Relaxed structures: Fm-3m Pb(110) on Pbcn FeAl3Si2(001)

6 cells of Pb(110) on 3 of FeAl3Si2(001), with [1-1-2] along [010]; the film is strained by +4.9% and −1.1% in the plane and −1.7% along its normal. The learned potential PET-MAD placed the film on the substrate, for up to three pairs of terminations. DFT then relaxed up to 6 Å on each side of the interface, with the rest of the substrate held and the rest of the film rigid, and the same atoms of each slab alone.

The interface (Al54Fe18Pb42Si36), relaxed in r2SCAN+rVV10:
150
Lattice="0 6.0138 0 -18.0348 0 0 0 0 38.4" pbc="T T F"
Al -12.919 2.239 6.917
Al -6.907 2.239 6.917
Al -0.895 2.239 6.917
Al -14.137 5.245 6.922
Al -8.126 5.245 6.922
Al -2.114 5.245 6.922
Si -15.96 1.048 7.186
Si -9.948 1.048 7.186
Si -3.937 1.048 7.186
Si -17.103 4.057 7.193
Si -11.091 4.057 7.193
Si -5.08 4.057 7.193
Fe -18.002 0.108 7.963
Fe -11.991 0.108 7.963
Fe -5.979 0.108 7.963
Fe -15.056 3.115 7.964
Fe -9.044 3.115 7.964
Fe -3.033 3.115 7.964
Si -13.03 4.059 8.85
Si -7.019 4.059 8.85
Si -1.007 4.059 8.85
Si -14.021 1.059 8.851
Si -8.009 1.059 8.851
Si -1.998 1.059 8.851
Al -17.236 2.217 9.041
Al -11.225 2.217 9.041
Al -5.213 2.217 9.041
Al -15.826 5.23 9.044
Al -9.814 5.23 9.044
Al -3.803 5.23 9.044
Al -15.032 2.993 10.285
Al -9.021 2.993 10.285
Al -3.009 2.993 10.285
Al -12.023 5.995 10.286
Al -6.012 5.995 10.286
Al 0 5.995 10.286
Al -14.186 0.801 11.562
Al -8.175 0.801 11.562
Al -2.163 0.801 11.562
Al -12.866 3.808 11.562
Al -6.854 3.808 11.562
Al -0.843 3.808 11.562
Si -17.052 1.973 11.73
Si -11.04 1.973 11.73
Si -5.029 1.973 11.73
Si -16.012 4.98 11.73
Si -10.001 4.98 11.73
Si -3.989 4.98 11.73
Fe -15.029 2.938 12.627
Fe -9.017 2.938 12.627
Fe -3.006 2.938 12.627
Fe -12.023 5.945 12.627
Fe -6.012 5.945 12.627
Fe 0 5.945 12.627
Si -13.006 1.973 13.523
Si -6.995 1.973 13.523
Si -0.983 1.973 13.523
Si -14.046 4.98 13.523
Si -8.034 4.98 13.523
Si -2.023 4.98 13.523
Al -15.872 0.801 13.691
Al -9.86 0.801 13.691
Al -3.848 0.801 13.691
Al -17.192 3.808 13.691
Al -11.181 3.808 13.691
Al -5.169 3.808 13.691
Al -15.013 3.008 14.971
Al -8.998 3.006 14.969
Al -2.998 2.998 14.969
Al -12.034 6.003 14.969
Al -6.016 6.004 14.979
Al -0.025 6.002 14.976
Al -12.812 2.24 16.211
Al -0.836 2.214 16.237
Al -2.22 5.234 16.229
Al -14.239 5.251 16.216
Al -6.831 2.201 16.256
Al -8.184 5.216 16.264
Si -9.994 1.039 16.383
Si -16.043 1.075 16.412
Si -4.031 1.071 16.447
Si -17.04 4.066 16.421
Si -10.985 4.102 16.444
Si -4.997 4.062 16.425
Fe -12.048 0.114 17.32
Fe -0.025 0.103 17.348
Fe -15.015 3.135 17.333
Fe -8.997 3.109 17.322
Fe -2.986 3.105 17.319
Fe -6.027 0.098 17.36
Si -2.11 1.021 18.142
Si -14.112 1.081 18.086
Si -6.882 4.02 18.138
Si -12.953 4.073 18.073
Si -0.922 4.059 18.112
Si -8.123 1.042 18.161
Al -11.072 2.201 18.344
Al -17.156 2.209 18.367
Al -3.897 5.201 18.434
Al -15.974 5.274 18.405
Al -5.11 2.224 18.466
Al -9.91 5.289 18.468
Al -2.705 2.954 19.748
Al -8.735 3.163 19.717
Al -12.181 0.095 19.793
Al -0.315 0.112 19.837
Al -15.028 3.163 19.802
Al -6.286 5.964 19.784
Pb -12.339 3.073 20.784
Pb -14.886 0.382 20.96
Pb -17.957 3.125 21.037
Pb -5.006 2.128 21.448
Pb -3.225 5.337 21.391
Pb -10.027 5.026 21.619
Pb -8.18 1.617 21.969
Pb -6.577 4.781 22.445
Pb -17.81 0.026 22.862
Pb -14.878 3.758 22.982
Pb -2.366 2.173 23.136
Pb -11.336 1.618 23.344
Pb -14.741 0.891 24.637
Pb -11.952 4.771 24.646
Pb -2.629 5.081 24.723
Pb -5.682 1.039 24.757
Pb -17.574 3.042 24.764
Pb -8.651 3.091 24.845
Pb -17.807 0.035 26.478
Pb -8.79 0.035 26.478
Pb -11.795 2.039 26.478
Pb -2.778 2.039 26.478
Pb -14.801 4.044 26.478
Pb -5.784 4.044 26.478
Pb -14.798 1.037 28.19
Pb -5.78 1.037 28.19
Pb -17.803 3.041 28.19
Pb -8.786 3.041 28.19
Pb -11.792 5.046 28.19
Pb -2.775 5.046 28.19
Pb -17.819 0.035 30.01
Pb -8.802 0.035 30.01
Pb -11.807 2.04 30.01
Pb -2.79 2.04 30.01
Pb -14.813 4.044 30.01
Pb -5.796 4.044 30.01
Pb -14.799 1.035 31.442
Pb -5.782 1.035 31.442
Pb -17.805 3.039 31.442
Pb -8.788 3.039 31.442
Pb -11.793 5.044 31.442
Pb -2.776 5.044 31.442

The strained slab of Fm-3m Pb(110) alone (Pb42), relaxed in r2SCAN+rVV10:
42
Lattice="0 6.0138 0 -18.0348 0 0 0 0 23.04" pbc="T T F"
Pb -14.787 1.09 6.702
Pb -5.769 1.09 6.702
Pb -17.793 3.095 6.702
Pb -8.775 3.095 6.702
Pb -11.781 5.099 6.702
Pb -2.764 5.099 6.702
Pb -17.794 0.088 8.052
Pb -8.777 0.088 8.052
Pb -11.783 2.093 8.052
Pb -2.765 2.093 8.052
Pb -14.789 4.097 8.052
Pb -5.771 4.097 8.052
Pb -14.784 1.089 9.884
Pb -5.766 1.089 9.884
Pb -17.79 3.094 9.884
Pb -8.772 3.094 9.884
Pb -11.778 5.099 9.884
Pb -2.761 5.099 9.884
Pb -17.791 0.088 11.538
Pb -8.773 0.088 11.538
Pb -11.779 2.092 11.538
Pb -2.762 2.092 11.538
Pb -14.785 4.097 11.538
Pb -5.767 4.097 11.538
Pb -14.781 1.09 13.25
Pb -5.764 1.09 13.25
Pb -17.787 3.094 13.25
Pb -8.77 3.094 13.25
Pb -11.775 5.099 13.25
Pb -2.758 5.099 13.25
Pb -17.803 0.088 15.07
Pb -8.785 0.088 15.07
Pb -11.791 2.093 15.07
Pb -2.774 2.093 15.07
Pb -14.797 4.097 15.07
Pb -5.779 4.097 15.07
Pb -14.783 1.088 16.502
Pb -5.765 1.088 16.502
Pb -17.789 3.092 16.502
Pb -8.771 3.092 16.502
Pb -11.777 5.097 16.502
Pb -2.76 5.097 16.502

The interface (Al54Fe18Pb42Si36), relaxed in r2SCAN+rVV10:
150
Lattice="0 6.0138 0 -18.0348 0 0 0 0 40.32" pbc="T T F"
Al -15.3 3.013 7.407
Al -9.289 3.013 7.407
Al -3.277 3.013 7.407
Al -12.883 2.199 8.628
Al -6.872 2.199 8.628
Al -0.86 2.199 8.628
Al -14.094 5.255 8.648
Al -8.082 5.255 8.648
Al -2.071 5.255 8.648
Si -16.006 1.007 8.898
Si -9.994 1.007 8.898
Si -3.983 1.007 8.898
Si -17.118 4.112 8.948
Si -11.106 4.112 8.948
Si -5.095 4.112 8.948
Fe -18.014 0.113 9.748
Fe -12.002 0.113 9.748
Fe -5.99 0.113 9.748
Fe -15.027 3.127 9.819
Fe -9.016 3.127 9.819
Fe -3.004 3.127 9.819
Si -14.029 1.086 10.608
Si -8.017 1.086 10.608
Si -2.005 1.086 10.608
Si -13.031 4.065 10.628
Si -7.019 4.065 10.628
Si -1.008 4.065 10.628
Al -17.208 2.229 10.795
Al -11.196 2.229 10.795
Al -5.185 2.229 10.795
Al -15.808 5.239 10.833
Al -9.796 5.239 10.833
Al -3.785 5.239 10.833
Al -15.047 2.997 12.107
Al -9.036 2.997 12.107
Al -3.024 2.997 12.107
Al -18.031 6.006 12.076
Al -12.02 6.006 12.076
Al -6.008 6.006 12.076
Al -14.186 0.801 13.37
Al -8.175 0.801 13.37
Al -2.163 0.801 13.37
Al -12.866 3.808 13.37
Al -6.854 3.808 13.37
Al -0.843 3.808 13.37
Si -17.052 1.973 13.538
Si -11.04 1.973 13.538
Si -5.029 1.973 13.538
Si -16.012 4.98 13.538
Si -10.001 4.98 13.538
Si -3.989 4.98 13.538
Fe -15.029 2.938 14.434
Fe -9.017 2.938 14.434
Fe -3.006 2.938 14.434
Fe -12.023 5.945 14.434
Fe -6.012 5.945 14.434
Fe 0 5.945 14.434
Si -13.006 1.973 15.33
Si -6.995 1.973 15.33
Si -0.983 1.973 15.33
Si -14.046 4.98 15.33
Si -8.034 4.98 15.33
Si -2.023 4.98 15.33
Al -15.872 0.801 15.498
Al -9.86 0.801 15.498
Al -3.848 0.801 15.498
Al -17.192 3.808 15.498
Al -11.181 3.808 15.498
Al -5.169 3.808 15.498
Al -15.007 2.995 16.775
Al -9.003 2.992 16.784
Al -2.981 2.998 16.777
Al -12.033 5.99 16.782
Al -6.022 5.997 16.782
Al -0.02 6.007 16.765
Al -12.802 2.209 18.031
Al -6.829 2.184 18.044
Al -0.8 2.244 18.031
Al -2.196 5.247 18.016
Al -14.217 5.202 18.053
Al -8.216 5.224 18.052
Si -16.069 1.072 18.19
Si -4.995 4.047 18.197
Si -17.023 4.056 18.225
Si -10.038 1.068 18.255
Si -4.012 1.089 18.263
Si -10.985 4.079 18.254
Fe -12.043 0.088 19.117
Fe -6.035 0.088 19.127
Fe -0.038 0.109 19.063
Fe -15.023 3.104 19.122
Fe -8.978 3.109 19.139
Fe -2.977 3.128 19.128
Si -14.158 1.028 19.834
Si -8.106 1.003 19.932
Si -1.998 1.075 19.925
Si -12.905 4.002 19.9
Si -6.875 4.028 19.867
Si -0.912 4.132 19.923
Al -3.916 5.265 20.136
Al -17.162 2.114 20.236
Al -16.04 5.266 20.195
Al -11.09 2.229 20.274
Al -5.132 2.214 20.254
Al -9.919 5.242 20.282
Al -14.768 3.016 21.52
Al -8.64 3.038 21.546
Al -2.864 3.201 21.566
Pb -12.552 0.052 21.946
Pb -6.187 5.857 22.09
Pb -2.935 0.522 22.701
Pb -0.22 3.304 22.776
Pb -15.719 5.507 23.007
Pb -10.647 2.074 23.369
Pb -9.234 5.234 23.488
Pb -7.145 2.294 24.077
Pb -15.252 2.42 24.349
Pb -4.174 3.788 24.265
Pb -0.413 0.242 24.615
Pb -12.533 4.285 24.648
Pb -3.881 1.008 26.092
Pb -1.142 3.233 26.094
Pb -6.817 5.234 26.052
Pb -12.646 1.234 26.187
Pb -9.647 3.225 26.264
Pb -15.677 5.196 26.274
Pb -9.823 0.169 27.899
Pb -0.805 0.169 27.899
Pb -15.834 2.174 27.899
Pb -6.817 2.174 27.899
Pb -12.828 4.178 27.899
Pb -3.811 4.178 27.899
Pb -12.832 1.171 29.61
Pb -3.814 1.171 29.61
Pb -9.826 3.176 29.61
Pb -0.809 3.176 29.61
Pb -15.838 5.181 29.61
Pb -6.82 5.181 29.61
Pb -9.81 0.17 31.431
Pb -0.793 0.17 31.431
Pb -15.822 2.174 31.431
Pb -6.805 2.174 31.431
Pb -12.816 4.179 31.431
Pb -3.799 4.179 31.431
Pb -12.83 1.169 32.863
Pb -3.813 1.169 32.863
Pb -9.825 3.174 32.863
Pb -0.807 3.174 32.863
Pb -15.836 5.178 32.863
Pb -6.819 5.178 32.863

The interface (Al54Fe18Pb42Si36), relaxed in r2SCAN+rVV10:
150
Lattice="0 6.0138 0 -18.0348 0 0 0 0 38.4" pbc="T T F"
Al -17.575 0.04 6.662
Al -11.564 0.04 6.662
Al -5.552 0.04 6.662
Al -15.456 3.066 6.669
Al -9.445 3.066 6.669
Al -3.433 3.066 6.669
Al -12.943 2.245 7.932
Al -6.932 2.245 7.932
Al -0.92 2.245 7.932
Al -14.107 5.256 7.937
Al -8.095 5.256 7.937
Al -2.084 5.256 7.937
Si -15.924 1.073 8.323
Si -9.913 1.073 8.323
Si -3.901 1.073 8.323
Si -17.132 4.074 8.326
Si -11.12 4.074 8.326
Si -5.109 4.074 8.326
Fe -18.007 0.127 9.108
Fe -11.996 0.127 9.108
Fe -5.984 0.127 9.108
Fe -15.049 3.136 9.115
Fe -9.038 3.136 9.115
Fe -3.026 3.136 9.115
Si -13.985 1.097 9.973
Si -7.973 1.097 9.973
Si -1.962 1.097 9.973
Si -13.063 4.097 9.972
Si -7.051 4.097 9.972
Si -1.04 4.097 9.972
Al -17.26 2.235 10.178
Al -11.249 2.235 10.178
Al -5.237 2.235 10.178
Al -15.8 5.25 10.178
Al -9.789 5.25 10.178
Al -3.777 5.25 10.178
Al -15.054 2.996 11.442
Al -9.042 2.996 11.442
Al -3.031 2.996 11.442
Al -18.015 5.997 11.439
Al -12.003 5.997 11.439
Al -5.992 5.997 11.439
Al -14.186 0.801 12.717
Al -8.175 0.801 12.717
Al -2.163 0.801 12.717
Al -12.866 3.808 12.717
Al -6.854 3.808 12.717
Al -0.843 3.808 12.717
Si -17.052 1.973 12.885
Si -11.04 1.973 12.885
Si -5.029 1.973 12.885
Si -16.012 4.98 12.885
Si -10.001 4.98 12.885
Si -3.989 4.98 12.885
Fe -15.029 2.938 13.781
Fe -9.017 2.938 13.781
Fe -3.006 2.938 13.781
Fe -12.023 5.945 13.781
Fe -6.012 5.945 13.781
Fe 0 5.945 13.781
Si -13.006 1.973 14.678
Si -6.995 1.973 14.678
Si -0.983 1.973 14.678
Si -14.046 4.98 14.678
Si -8.034 4.98 14.678
Si -2.023 4.98 14.678
Al -15.87 0.791 14.846
Al -17.194 3.811 14.844
Al -9.871 0.795 14.855
Al -3.851 0.809 14.853
Al -11.175 3.798 14.851
Al -5.171 3.809 14.853
Al -0.002 0.002 16.121
Al -15.009 2.984 16.11
Al -9.02 2.978 16.136
Al -2.989 3.014 16.123
Al -12.033 5.955 16.134
Al -6.026 6.013 16.125
Al -12.794 2.193 17.325
Al -6.813 2.226 17.395
Al -0.805 2.22 17.383
Al -14.245 5.234 17.395
Al -8.22 5.212 17.364
Al -2.217 5.271 17.365
Si -17.012 4.082 17.523
Si -16.033 1.036 17.608
Si -10.056 1.061 17.604
Si -4.048 1.111 17.571
Si -11.019 4.042 17.641
Si -4.991 4.094 17.576
Fe -15.012 3.095 18.395
Fe -12.063 0.07 18.475
Fe -6.039 0.119 18.466
Fe -0.037 0.124 18.456
Fe -8.991 3.095 18.482
Fe -2.98 3.144 18.455
Si -8.104 1.004 19.214
Si -14.062 1.113 19.222
Si -2.125 1.083 19.224
Si -13.03 3.973 19.189
Si -6.913 4.056 19.22
Si -0.88 4.078 19.156
Al -17.069 2.267 19.521
Al -3.913 5.315 19.523
Al -11.2 2.142 19.624
Al -5.081 2.3 19.589
Al -15.996 5.084 19.591
Al -9.855 5.226 19.559
Pb -6.107 0.117 21.446
Pb -0.295 0.26 21.422
Pb -8.816 2.813 21.402
Pb -2.701 3.531 21.441
Pb -11.982 5.127 21.515
Pb -14.904 0.678 21.913
Pb -17.243 3.349 22.182
Pb -11.521 1.879 23.048
Pb -5.742 3.18 23.12
Pb -8.945 5.591 23.241
Pb -3.22 0.962 23.288
Pb -14.35 3.639 23.395
Pb -8.804 2.506 25.034
Pb -2.999 4.204 25.018
Pb -6.007 0.365 25.064
Pb -0.022 2.423 25.14
Pb -11.75 4.565 25.128
Pb -15.084 0.492 25.178
Pb -11.953 1.423 26.734
Pb -2.936 1.423 26.734
Pb -14.959 3.427 26.734
Pb -5.942 3.427 26.734
Pb -17.965 5.432 26.734
Pb -8.948 5.432 26.734
Pb -14.956 0.42 28.445
Pb -5.938 0.42 28.445
Pb -17.962 2.425 28.445
Pb -8.944 2.425 28.445
Pb -11.95 4.429 28.445
Pb -2.933 4.429 28.445
Pb -11.965 1.423 30.266
Pb -2.948 1.423 30.266
Pb -14.971 3.428 30.266
Pb -5.954 3.428 30.266
Pb -17.977 5.433 30.266
Pb -8.96 5.433 30.266
Pb -14.957 0.418 31.698
Pb -5.94 0.418 31.698
Pb -17.963 2.423 31.698
Pb -8.946 2.423 31.698
Pb -11.951 4.427 31.698
Pb -2.934 4.427 31.698
